Relaxed surfaces of Ti7C6N (R-3)

Miller indices refer to the conventional cell with roughly a = 8.1 Å, c = 7.5 Å. A slab's termination, or an adsorbate's site, needn't be the most stable one. Unless it was free, the lattice is the bulk crystal's, which may come from another functional.

A (3-2-12) slab with OH added as an adsorbate (C24HN4OTi28), relaxed in r2SCAN with the first 28 atoms held:
58
Lattice="6.8194 0 0 -1.3649 9.548 0 0 0 21.1787" pbc="T T F"
C 4.776 0.686 6.08
C 0.68 2.047 6.082
N 3.409 3.411 6.117
C -0.682 4.768 6.066
C 2.049 6.13 6.077
C 4.772 7.5 6.082
C 0.677 8.875 6.079
Ti 0.002 0.001 6.214
Ti 2.729 1.378 6.193
Ti 5.445 2.735 6.193
Ti 1.374 4.087 6.193
Ti 4.088 5.44 6.193
Ti -0.004 6.817 6.177
Ti 2.727 8.182 6.178
N 6.818 0 8.242
C 2.726 1.364 8.25
C 5.454 2.723 8.249
Ti 4.77 0.682 8.276
Ti 0.683 2.049 8.278
Ti 3.411 3.413 8.283
C 1.366 4.091 8.254
Ti -0.681 4.775 8.279
C 4.088 5.457 8.255
Ti 2.042 6.138 8.278
C 0.002 6.824 8.257
Ti 4.769 7.498 8.275
C 2.727 8.184 8.257
Ti 0.685 8.861 8.275
C 4.775 0.681 10.418
Ti 2.726 1.365 10.401
C 0.675 2.052 10.428
Ti 5.461 2.749 10.424
C 3.417 3.416 10.428
Ti 1.335 4.102 10.425
C -0.683 4.773 10.407
Ti 4.12 5.446 10.423
N 2.035 6.137 10.436
Ti -0.012 6.798 10.429
C 4.777 7.495 10.425
Ti 2.728 8.183 10.403
C 0.679 8.863 10.414
Ti -1.361 9.547 10.4
Ti 4.777 0.707 12.481
Ti 0.673 2.041 12.491
N 5.446 2.692 12.543
Ti 3.405 3.404 12.488
Ti 2.058 6.139 12.462
Ti 4.77 7.514 12.505
Ti 0.685 8.861 12.497
C 6.816 0.009 12.593
C 2.723 1.37 12.604
C 1.396 4.086 12.594
C 4.066 5.463 12.592
C 0.014 6.842 12.603
C 2.731 8.188 12.586
Ti 6.134 4.759 12.826
O 6.122 4.649 14.672
H 0.074 4.68 15.239

A (3-2-12) slab with OH added as an adsorbate (C24HN4OTi28), relaxed in r2SCAN with the first 28 atoms held:
58
Lattice="6.8194 0 0 -1.3649 9.548 0 0 0 21.1787" pbc="T T F"
C 4.776 0.686 6.08
C 0.68 2.047 6.082
N 3.409 3.411 6.117
C -0.682 4.768 6.066
C 2.049 6.13 6.077
C 4.772 7.5 6.082
C 0.677 8.875 6.079
Ti 0.002 0.001 6.214
Ti 2.729 1.378 6.193
Ti 5.445 2.735 6.193
Ti 1.374 4.087 6.193
Ti 4.088 5.44 6.193
Ti -0.004 6.817 6.177
Ti 2.727 8.182 6.178
N 6.818 0 8.242
C 2.726 1.364 8.25
C 5.454 2.723 8.249
Ti 4.77 0.682 8.276
Ti 0.683 2.049 8.278
Ti 3.411 3.413 8.283
C 1.366 4.091 8.254
Ti -0.681 4.775 8.279
C 4.088 5.457 8.255
Ti 2.042 6.138 8.278
C 0.002 6.824 8.257
Ti 4.769 7.498 8.275
C 2.727 8.184 8.257
Ti 0.685 8.861 8.275
Ti 0.007 0.007 10.416
C 4.768 0.672 10.413
Ti 2.704 1.362 10.402
C 0.674 2.049 10.44
Ti 5.461 2.729 10.421
C 3.413 3.412 10.404
Ti 1.347 4.084 10.428
C -0.677 4.772 10.446
Ti 4.119 5.455 10.402
N 2.054 6.153 10.421
Ti -0.007 6.815 10.414
C 4.781 7.498 10.427
Ti 2.731 8.186 10.406
C 0.671 8.865 10.427
N 5.358 2.666 12.433
Ti 2.071 6.138 12.443
Ti 4.753 0.7 12.472
Ti 3.428 3.404 12.452
C 1.484 4.157 12.488
Ti 4.781 7.504 12.509
Ti 0.679 8.868 12.511
C 6.813 0.024 12.614
C 2.697 1.376 12.623
Ti 0.644 2.085 12.635
Ti -0.654 4.727 12.63
C 4.129 5.454 12.603
C 0.015 6.799 12.624
C 2.732 8.189 12.588
O -0.033 3.382 14.238
H 0.727 3.756 14.699
